Relaxed crystal structures

BaCrNb4O8 (P4/m), relaxed in r2SCAN:
{"group": "P4/m", "cell": {"a": 6.571, "c": 4.044}, "sites": [["Ba", "1a", 0, 0, 0], ["Cr", "1c", 0.5, 0.5, 0], ["Nb", "4k", 0.2163, 0.403, 0.5], ["O", "4j", 0.2153, 0.3898, 0], ["O", "4k", 0.0962, 0.6974, 0.5]]}

BaMnNb4O8 (P4/m), relaxed in r2SCAN:
{"group": "P4/m", "cell": {"a": 6.627, "c": 4.009}, "sites": [["Ba", "1a", 0, 0, 0], ["Mn", "1c", 0.5, 0.5, 0], ["Nb", "4k", 0.2125, 0.4014, 0.5], ["O", "4j", 0.2043, 0.3849, 0], ["O", "4k", 0.0988, 0.6965, 0.5]]}

BaTcO3 (Pm-3m), relaxed in PBEsol:
{"group": "Pm-3m", "cell": {"a": 3.99}, "sites": [["Ba", "1a", 0, 0, 0], ["Tc", "1b", 0.5, 0.5, 0.5], ["O", "3c", 0, 0.5, 0.5]]}

Cr2Nb5O4 (I4/mmm), relaxed in r2SCAN:
{"group": "I4/mmm", "cell": {"a": 4.265, "c": 15.076}, "sites": [["Nb", "2a", 0, 0, 0], ["Nb", "8g", 0, 0.5, 0.1419], ["Cr", "4e", 0, 0, 0.2403], ["O", "4c", 0, 0.5, 0], ["O", "4e", 0, 0, 0.3732]]}

Mn2Nb5O4 (I4/mmm), relaxed in r2SCAN:
{"group": "I4/mmm", "cell": {"a": 4.241, "c": 15.013}, "sites": [["Nb", "2a", 0, 0, 0], ["Nb", "8g", 0, 0.5, 0.1412], ["Mn", "4e", 0, 0, 0.2414], ["O", "4c", 0, 0.5, 0], ["O", "4e", 0, 0, 0.3719]]}

Mn4Nb8O7 (Cmmm), relaxed in r2SCAN:
{"group": "Cmmm", "cell": {"a": 4.25, "b": 26.946, "c": 4.249}, "sites": [["Nb", "2b", 0.5, 0, 0], ["Nb", "2d", 0, 0, 0.5], ["Nb", "4i", 0, 0.0779, 0], ["Nb", "4i", 0, 0.3438, 0], ["Nb", "4j", 0, 0.1565, 0.5], ["Mn", "4i", 0, 0.2237, 0], ["Mn", "4j", 0, 0.2754, 0.5], ["O", "2c", 0.5, 0, 0.5], ["O", "4i", 0, 0.4225, 0], ["O", "4j", 0, 0.0776, 0.5], ["O", "4j", 0, 0.349, 0.5]]}

MnNb6O4 (P4/mmm), relaxed in r2SCAN:
{"group": "P4/mmm", "cell": {"a": 4.251, "c": 8.173}, "sites": [["Nb", "1a", 0, 0, 0], ["Nb", "4i", 0, 0.5, 0.2584], ["Mn", "1b", 0, 0, 0.5], ["Nb", "1d", 0.5, 0.5, 0.5], ["O", "2f", 0, 0.5, 0], ["O", "2h", 0.5, 0.5, 0.232]]}

MnNb6O4 (P4/mmm), relaxed in PBEsol:
{"group": "P4/mmm", "cell": {"a": 4.218, "c": 8.036}, "sites": [["Nb", "1a", 0, 0, 0], ["Nb", "4i", 0, 0.5, 0.2623], ["Mn", "1b", 0, 0, 0.5], ["Nb", "1d", 0.5, 0.5, 0.5], ["O", "2f", 0, 0.5, 0], ["O", "2h", 0.5, 0.5, 0.2326]]}

FeNb6O4 (P4/mmm), relaxed in PBEsol:
{"group": "P4/mmm", "cell": {"a": 4.203, "c": 8.034}, "sites": [["Nb", "1a", 0, 0, 0], ["Nb", "4i", 0, 0.5, 0.2628], ["Fe", "1b", 0, 0, 0.5], ["Nb", "1d", 0.5, 0.5, 0.5], ["O", "2f", 0, 0.5, 0], ["O", "2h", 0.5, 0.5, 0.2327]]}

CrNb9O7 (P4/mmm), relaxed in r2SCAN:
{"group": "P4/mmm", "cell": {"a": 4.239, "c": 12.409}, "sites": [["Nb", "2f", 0, 0.5, 0], ["Nb", "2g", 0, 0, 0.1681], ["Nb", "4i", 0, 0.5, 0.3408], ["Nb", "1d", 0.5, 0.5, 0.5], ["Cr", "1b", 0, 0, 0.5], ["O", "1c", 0.5, 0.5, 0], ["O", "4i", 0, 0.5, 0.1682], ["O", "2h", 0.5, 0.5, 0.3232]]}

CrNb15O13 (P4/mmm), relaxed in r2SCAN:
{"group": "P4/mmm", "cell": {"a": 4.231, "c": 20.821}, "sites": [["Nb", "2f", 0, 0.5, 0], ["Nb", "2g", 0, 0, 0.1013], ["Nb", "4i", 0, 0.5, 0.2028], ["Nb", "2g", 0, 0, 0.3024], ["Nb", "4i", 0, 0.5, 0.4061], ["Nb", "1d", 0.5, 0.5, 0.5], ["Cr", "1b", 0, 0, 0.5], ["O", "1c", 0.5, 0.5, 0], ["O", "4i", 0, 0.5, 0.1012], ["O", "2h", 0.5, 0.5, 0.2024], ["O", "4i", 0, 0.5, 0.3027], ["O", "2h", 0.5, 0.5, 0.3948]]}

CrNb15O13 (P4/nmm), relaxed in r2SCAN:
{"group": "P4/nmm", "origin": 2, "cell": {"a": 4.23, "c": 41.341}, "sites": [["Cr", "2c", 0.25, 0.25, 0.0034], ["Nb", "4f", 0.75, 0.25, 0.0392], ["Nb", "4f", 0.75, 0.25, 0.1424], ["Nb", "4f", 0.75, 0.25, 0.2446], ["Nb", "4f", 0.75, 0.25, 0.3467], ["Nb", "4f", 0.75, 0.25, 0.449], ["Nb", "2c", 0.25, 0.25, 0.0928], ["Nb", "2c", 0.25, 0.25, 0.1942], ["Nb", "2c", 0.25, 0.25, 0.2957], ["Nb", "2c", 0.25, 0.25, 0.3976], ["Nb", "2c", 0.25, 0.25, 0.499], ["O", "4f", 0.75, 0.25, 0.0921], ["O", "4f", 0.75, 0.25, 0.1937], ["O", "4f", 0.75, 0.25, 0.2955], ["O", "4f", 0.75, 0.25, 0.3971], ["O", "2c", 0.25, 0.25, 0.9547], ["O", "2c", 0.25, 0.25, 0.8568], ["O", "2c", 0.25, 0.25, 0.7552], ["O", "2c", 0.25, 0.25, 0.6531], ["O", "2c", 0.25, 0.25, 0.554]]}

CrNb15O13 (P4/mmm), relaxed in r2SCAN:
{"group": "P4/mmm", "cell": {"a": 4.251, "c": 20.446}, "sites": [["Nb", "2f", 0, 0.5, 0], ["Nb", "2g", 0, 0, 0.1026], ["Nb", "4i", 0, 0.5, 0.2062], ["Nb", "2g", 0, 0, 0.3089], ["Nb", "4i", 0, 0.5, 0.4133], ["Cr", "1d", 0.5, 0.5, 0.5], ["Nb", "1b", 0, 0, 0.5], ["O", "1c", 0.5, 0.5, 0], ["O", "4i", 0, 0.5, 0.1028], ["O", "2h", 0.5, 0.5, 0.2057], ["O", "4i", 0, 0.5, 0.3074], ["O", "2h", 0.5, 0.5, 0.4023]]}
